Relaxed point defects in SrBaSiO4 (Pnma)

Each is one defect in a periodic cell, named by the atoms that it adds and removes. Nearby atoms may have rearranged, and its site needn't be the most stable one. Unless it was free, the lattice is the bulk crystal's, which may come from another functional.

Si in place of one O atom (Ba16O63Si17Sr16, charge +3, atomic moments summing to 0.5 μB), relaxed in r2SCAN:
112
Lattice="0 -7.5833 -10.4791 0 7.5833 -10.4791 12.2574 -7.5833 0" pbc="T T T"
O 7.909 -4.387 -19.777
Sr 5.861 -3.762 -18.391
Ba 2.524 -1.901 -18.401
Si 11.404 -8.781 -18.02
Ba 9.012 -5.735 -17.816
O 11.349 -7.067 -17.651
Si 0.072 1.926 -17.742
O 6.405 -1.837 -17.019
O 0.245 -1.718 -16.931
O 6.57 -5.691 -16.818
O 4.168 -3.178 -16.569
O 4.131 -0.554 -16.55
Si 5.03 -1.854 -16.103
Ba 3.564 -5.687 -15.916
Sr 12.197 -11.366 -15.661
Ba 8.499 -1.87 -15.573
Si 7.015 -5.69 -15.238
Sr 12.066 -7.765 -15.107
Sr 12.065 -3.614 -15.114
O 7.956 -6.992 -14.858
O 7.953 -4.386 -14.859
O 5.433 -1.859 -14.516
O 10.885 -9.73 -14.271
O 5.663 -5.691 -14.293
O 1.883 -4.349 -14.224
O 11.804 -5.688 -13.986
O 1.829 0.571 -13.942
O 1.827 3.223 -13.944
Si 1.155 -5.688 -13.606
Ba 2.826 -1.889 -13.45
Si 1.079 1.897 -13.338
Sr 6.361 -7.719 -12.995
Sr 6.356 -3.658 -13.003
Sr 6.225 0.041 -13.032
Ba 9.536 -5.686 -12.767
Si 11.013 -9.607 -12.641
Si 11.013 -1.77 -12.637
O 0.363 -1.869 -12.251
O 0.363 5.666 -12.242
O 10.275 -8.245 -12.067
O 10.278 -3.133 -12.062
O 1.2 -5.687 -11.986
O 10.431 -10.919 -11.854
O 10.426 -0.457 -11.854
O 4.328 -8.258 -11.654
O 7.145 -5.685 -11.679
O 4.324 -3.117 -11.659
O 0.932 1.898 -11.726
O 7.186 1.899 -11.622
O 4.238 -0.486 -11.549
O 6.565 -9.603 -11.404
O 6.567 -1.783 -11.406
Ba 3.858 -5.687 -11.327
Si 4.983 -9.571 -10.906
Si 4.984 -1.81 -10.906
Sr 0.403 -7.569 -10.715
Sr 0.413 -3.797 -10.719
Ba 3.376 1.897 -10.619
Sr 0.02 -0.088 -10.502
Sr 0.017 3.879 -10.496
Si 7.223 -5.692 -10.051
Ba 8.829 -9.583 -10.026
Ba 8.827 -1.811 -10.021
Si 7.171 1.894 -9.997
O 5.685 -5.686 -9.494
O 7.974 -7.028 -9.435
O 7.993 -4.375 -9.418
O 5.63 1.9 -9.407
O 4.892 -9.534 -9.281
O 2.591 -7.068 -9.268
O 2.6 -4.306 -9.268
O 4.897 -1.852 -9.282
O 7.891 0.575 -9.312
O 11.648 -5.692 -9.098
O 11.936 -9.828 -9.036
O 11.927 -1.534 -9.03
O 0.373 -5.672 -8.93
O 1.683 0.566 -8.69
O 1.679 3.223 -8.684
Si 2.102 -5.685 -8.6
Si 0.822 1.892 -8.238
Sr 5.765 -7.547 -7.981
Sr 5.783 -3.832 -7.972
Ba 2.529 -1.895 -7.924
Sr 5.843 -0.03 -7.919
Ba 9.4 -5.742 -7.699
Si 11.405 -10.142 -7.546
O 9.932 -9.55 -7.282
O 9.902 -1.71 -7.282
O 11.298 -11.859 -7.194
O 0.412 1.887 -6.652
O 6.927 -5.695 -6.524
O 0.263 -2.08 -6.454
O 6.402 -1.942 -6.54
O 4.138 -3.238 -6.068
O 4.161 -0.614 -6.09
Si 5.029 -1.933 -5.622
Ba 3.445 -5.685 -5.268
Sr 12.197 -7.603 -5.178
Ba 8.495 -1.927 -5.09
Si 7.174 -5.692 -4.908
O 8.031 -6.998 -4.372
O 8.027 -4.384 -4.374
O 5.742 -5.693 -4.081
O 5.435 -1.925 -4.036
O 10.886 -9.235 -3.788
O 11.866 -5.69 -3.689
O 1.887 0.558 -3.743
Ba 2.824 -1.902 -2.968
Sr 6.218 -3.836 -2.558
Ba 9.597 -5.687 -2.423
O 4.232 -3.307 -1.075

Si in place of one O atom (Ba16O63Si17Sr16, charge +1, atomic moments summing to 0.4 μB), relaxed in r2SCAN:
112
Lattice="0 -7.5833 -10.4791 0 7.5833 -10.4791 12.2574 -7.5833 0" pbc="T T T"
O 7.909 -4.334 -19.943
Ba 2.61 -1.85 -18.481
Sr 5.919 -3.776 -18.406
Ba 9.283 -5.477 -18.005
O 10.975 -7.7 -17.61
Si 12.199 -6.338 -17.505
O 6.861 -5.663 -16.932
O 0.488 -1.9 -16.925
O 6.49 -1.887 -16.946
O 4.211 -3.198 -16.643
O 4.229 -0.556 -16.645
Si 5.051 -1.881 -16.123
Ba 3.472 -5.663 -15.887
Sr 12 -3.82 -15.578
Ba 8.706 -1.808 -15.623
Si 7.156 -5.673 -15.322
Sr 12.178 -7.893 -15.053
O 8.002 -7.006 -14.843
O 8.049 -4.372 -14.837
O 5.725 -5.653 -14.495
O 5.306 -1.886 -14.51
O 10.994 -9.834 -14.231
O 1.805 -4.342 -14.136
O 1.804 3.236 -14.105
O 11.831 -5.737 -14.022
O 1.899 0.581 -13.909
Si 1.042 -5.661 -13.512
Si 1.099 1.936 -13.403
Ba 2.751 -1.97 -13.294
Sr 6.236 -7.635 -13.1
Sr 6.312 -3.708 -13.084
Sr 6.165 0.02 -13.103
Ba 9.543 -5.673 -12.844
Si 11.123 -1.886 -12.654
Si 11.022 -9.652 -12.605
O 10.297 -8.241 -12.149
O 0.332 -1.965 -12.073
O 0.42 5.68 -12.082
O 10.366 -3.211 -12.022
O 10.403 -0.557 -11.993
O 0.881 -5.596 -11.894
O 10.301 -10.909 -11.844
O 1.006 1.971 -11.784
O 7.099 -5.689 -11.722
O 7.098 1.873 -11.685
O 4.291 -8.199 -11.616
O 4.378 -3.182 -11.584
O 6.563 -9.517 -11.546
O 6.626 -1.817 -11.517
O 4.283 -0.555 -11.504
Ba 3.635 -5.675 -11.141
Si 5.022 -9.501 -10.93
Si 5.085 -1.861 -10.901
Ba 3.46 1.868 -10.684
Sr 0.221 -7.567 -10.589
Sr 0.002 -0.003 -10.531
Sr 0.103 3.836 -10.463
Sr 0.037 -3.814 -10.392
Ba 8.759 -9.474 -10.132
Si 7.204 -5.668 -10.093
Ba 8.847 -1.861 -10.149
Si 7.186 1.891 -10.06
O 7.998 -6.976 -9.475
O 5.68 -5.682 -9.466
O 7.972 -4.334 -9.505
O 7.991 0.601 -9.417
O 5.677 1.871 -9.391
O 5.072 -9.461 -9.3
O 2.309 -7.001 -9.264
O 5.108 -1.89 -9.274
O 2.17 -4.308 -9.248
O 11.435 -9.443 -9.073
O 11.846 -5.662 -8.99
O 11.865 -1.795 -9.014
O 1.845 0.527 -8.844
O 1.922 3.182 -8.762
O 12.225 -13.412 -8.694
Si 1.811 -5.681 -8.418
Si 1.077 1.861 -8.252
Ba 2.612 -1.916 -8.004
Sr 5.97 -7.54 -7.924
Sr 5.965 -3.83 -7.922
Sr 5.999 -0.007 -7.889
Ba 9.557 -5.654 -7.699
Si 11.182 -9.441 -7.461
Si 11.464 -1.705 -7.451
O 10.247 -10.704 -6.977
O 10.307 -2.77 -7.021
O 10.438 -8.078 -6.912
O 0.365 -2.001 -6.654
O 0.894 1.829 -6.627
O 7.036 -5.679 -6.504
O 6.492 -1.92 -6.463
O 4.21 -3.231 -6.16
O 4.221 -0.586 -6.148
Si 5.051 -1.918 -5.641
Ba 3.433 -5.714 -5.344
Sr 12.127 -3.905 -5.279
Sr 0.014 -0.057 -5.198
Ba 8.648 -1.937 -5.089
Si 7.207 -5.675 -4.881
O 8.011 -6.989 -4.298
O 8.027 -4.357 -4.316
O 5.731 -5.669 -4.132
O 5.337 -1.924 -4.035
O 11.128 -9.459 -3.809
O 11.811 -5.743 -3.744
O 1.89 0.602 -3.533
Ba 2.722 -1.909 -2.915
Sr 6.187 -3.812 -2.591
Ba 9.59 -5.719 -2.406
O 4.252 -3.255 -1.037

Si in place of one O atom (Ba16O63Si17Sr16, charge -1, atomic moments summing to 0.4 μB), loosely relaxed in r2SCAN:
112
Lattice="0 -7.5833 -10.4791 0 7.5833 -10.4791 12.2574 -7.5833 0" pbc="T T T"
Sr 0.073 -0.021 -20.922
O 8.069 -4.38 -19.982
Sr 6.265 -3.774 -18.33
Ba 2.759 -2.337 -18.262
Ba 9.655 -5.674 -18.089
O 10.39 -8.196 -17.425
O 0.409 -1.964 -17.218
O 0.276 2.166 -17.133
O 7.032 -5.721 -16.931
O 6.544 -1.789 -16.943
O 4.487 -3.37 -16.519
O 4.176 -0.747 -16.316
Si 5.198 -1.968 -16.003
Ba 3.532 -5.747 -15.842
Sr 0.039 0.056 -15.842
Sr 12.087 -3.69 -15.576
Ba 8.724 -1.845 -15.558
Si 7.239 -5.711 -15.313
O 8.066 -7.032 -14.775
O 8.061 -4.386 -14.783
O 5.78 -5.724 -14.52
O 11.273 -9.383 -14.401
O 5.584 -1.998 -14.423
O 11.838 -5.717 -14.207
O 1.878 -4.353 -14.089
O 1.881 0.587 -14.097
O 1.827 3.243 -14.075
Si 1.085 -5.68 -13.51
Si 1.072 1.892 -13.508
Ba 2.743 -1.859 -13.409
Sr 6.271 -7.663 -13.084
Sr 6.24 -0.021 -13.072
Sr 6.293 -3.828 -13.001
Ba 9.632 -5.692 -12.922
Si 11.152 -9.419 -12.776
Si 11.112 -1.829 -12.679
O 10.347 -10.753 -12.234
O 10.368 -8.124 -12.122
O 10.335 -3.183 -12.144
O 0.412 -1.86 -12.106
O 10.351 -0.529 -12.016
O 0.381 5.696 -12.047
O 0.945 -5.683 -11.892
O 0.945 1.879 -11.881
O 7.21 -5.774 -11.723
O 7.117 1.885 -11.691
O 6.568 -9.562 -11.549
O 4.346 -8.182 -11.549
O 4.273 -3.188 -11.539
O 6.571 -1.886 -11.504
O 4.277 -0.551 -11.533
Ba 3.559 -5.682 -10.996
Si 5.04 -9.53 -10.899
Si 5.032 -1.875 -10.898
Ba 3.48 1.879 -10.711
Sr 12.207 -11.343 -10.597
Sr 0.01 -0.024 -10.504
Sr 0.002 3.785 -10.523
Ba 8.805 -9.46 -10.236
Ba 8.826 -1.886 -10.187
Si 7.251 -5.725 -10.091
Si 7.247 1.892 -10.064
O 5.717 -5.638 -9.522
O 8.037 -4.396 -9.51
O 7.993 0.555 -9.465
O 7.941 -7.059 -9.429
O 5.738 1.934 -9.371
O 5.129 -9.588 -9.273
O 5.078 -1.873 -9.268
O 11.737 -13.24 -9.148
O 11.308 -9.436 -9.085
O 11.35 -1.966 -9.101
O 11.816 -5.714 -8.979
O 1.868 3.134 -8.946
O 1.533 -4.056 -8.791
O 1.848 0.522 -8.838
Si 2.506 -6.968 -8.398
Si 1.06 1.858 -8.288
Si 0.844 -5.425 -8.192
Ba 2.611 -1.879 -7.979
Sr 5.741 -7.523 -7.927
Sr 6.002 -3.834 -7.924
Sr 6.1 0.003 -7.879
Ba 9.513 -5.716 -7.644
Si 11.139 -9.44 -7.46
Si 11.187 -1.949 -7.481
O 10.262 -10.715 -6.905
O 10.382 -8.089 -6.887
O 10.37 -3.257 -6.898
O 0.348 -1.884 -6.688
O 0.978 1.943 -6.657
O 6.935 -5.697 -6.479
O 6.537 -1.929 -6.436
O 4.241 -3.22 -6.172
O 4.282 -0.574 -6.164
Si 5.083 -1.915 -5.64
Ba 3.479 -5.701 -5.386
Sr 12.232 -7.541 -5.262
Sr 12.19 -3.784 -5.203
Ba 8.781 -1.906 -5.107
Si 7.182 -5.686 -4.867
O 8.04 -6.975 -4.302
O 7.988 -4.355 -4.322
O 5.724 -5.717 -4.078
O 5.303 -1.918 -4.023
O 11.182 -9.325 -3.826
O 11.843 -5.681 -3.732
O 1.885 0.58 -3.601
Ba 2.691 -1.894 -2.832
Sr 6.17 -3.815 -2.615
Ba 9.599 -5.682 -2.415
O 4.238 -3.247 -1.05

Si in place of one Sr atom (Ba16O64Si17Sr15, charge +2), loosely relaxed in r2SCAN:
112
Lattice="0 -7.5833 -10.4791 0 7.5833 -10.4791 12.2574 -7.5833 0" pbc="T T T"
O 8.022 -4.398 -19.985
Ba 2.731 -2.021 -18.571
Sr 6.182 -3.795 -18.319
Ba 9.54 -5.727 -18.153
O 0.645 1.522 -17.404
O 10.341 -8.102 -17.269
O 0.407 -1.832 -17.266
O 7.13 -5.719 -16.941
O 6.576 -1.882 -16.795
O 4.293 -3.221 -16.726
O 4.25 -0.578 -16.743
Si 5.054 -1.888 -16.126
Ba 3.489 -5.687 -15.975
Sr 12.196 -7.652 -15.571
Ba 8.829 -1.904 -15.527
Si 7.261 -5.703 -15.312
O 8.059 -7.018 -14.71
O 8.047 -4.368 -14.73
O 5.753 -5.711 -14.635
O 5.156 -1.876 -14.499
O 11.241 -9.581 -14.37
O 11.815 -5.611 -14.253
O 1.87 -4.284 -14.299
O 1.835 3.287 -14.111
O 1.834 0.638 -13.997
Si 1.127 -5.585 -13.59
Si 1.033 1.989 -13.487
Ba 2.656 -1.941 -13.283
Sr 6.13 -7.622 -13.136
Sr 6.103 -3.803 -13.136
Sr 6.141 -0.028 -13.081
Ba 9.582 -5.661 -12.86
Si 11.114 -9.518 -12.743
Si 11.367 -1.496 -12.259
O 10.372 -8.148 -12.202
O 10.286 -10.803 -12.132
O 1.056 -5.466 -11.982
O 0.35 -1.965 -12.029
O 0.834 2.046 -11.868
O 10.521 -2.808 -11.819
O 7.039 -5.699 -11.728
O 7.054 1.867 -11.696
O 6.547 -9.524 -11.628
O 6.568 -1.937 -11.591
O 4.285 -8.176 -11.469
O 4.253 -3.25 -11.454
O 4.269 -0.606 -11.433
O 10.829 -0.16 -11.36
O 0.535 6.184 -11.288
Si 5.063 -9.51 -10.894
Si 5.067 -1.936 -10.875
Ba 3.434 -5.755 -10.834
Ba 3.476 1.871 -10.709
Sr 12.157 -11.479 -10.587
Sr 0.003 -0.03 -10.55
Ba 8.768 -9.489 -10.297
Sr 0.016 3.808 -10.331
Si 7.175 -5.709 -10.102
Ba 8.673 -1.911 -10.069
Si 12.082 -0.253 -10.12
Si 7.185 1.878 -10.069
O 8.003 -7.022 -9.534
O 7.976 -4.391 -9.512
O 7.927 0.538 -9.455
O 11.656 -13.853 -9.416
O 5.682 -5.724 -9.381
O 5.689 1.921 -9.353
O 5.226 -9.503 -9.267
O 1.363 -7.48 -9.313
O 5.227 -1.947 -9.25
O 11.388 -9.524 -9.098
O 11.396 -1.419 -9.113
O 11.86 -5.734 -9.008
O 1.675 -4.771 -8.996
O 1.883 0.505 -8.882
O 1.89 3.162 -8.825
Si 0.85 -6.068 -8.522
Si 1.095 1.818 -8.283
Ba 2.651 -1.96 -8.169
Sr 6.162 -7.608 -7.875
Sr 6.101 -3.855 -7.835
Sr 6.034 0 -7.838
Ba 9.585 -5.742 -7.709
Si 11.218 -9.512 -7.476
Si 11.186 -1.725 -7.474
O 10.386 -3.127 -7.289
O 10.452 -10.865 -6.905
O 10.412 -8.211 -6.877
O 0.449 -1.943 -6.736
O 0.932 1.839 -6.668
O 7.124 -5.745 -6.46
O 4.162 -3.299 -6.263
O 6.438 -1.928 -6.333
O 4.119 -0.649 -6.279
Si 4.92 -1.953 -5.661
Sr 0.136 -3.968 -5.475
Ba 3.517 -5.747 -5.363
Sr 12.223 -3.823 -5.366
Sr 0.095 0.001 -5.24
Ba 8.719 -1.894 -5.074
Si 7.262 -5.732 -4.834
O 8.032 -4.388 -4.272
O 8.06 -7.043 -4.217
O 5.749 -5.735 -4.144
O 5.034 -1.936 -4.03
O 11.868 -5.655 -3.788
O 1.958 0.664 -3.619
O 11.572 -8.982 -3.356
Ba 2.599 -1.801 -2.736
Sr 6.106 -3.816 -2.643
Ba 9.644 -5.663 -2.403
O 4.23 -3.233 -0.976
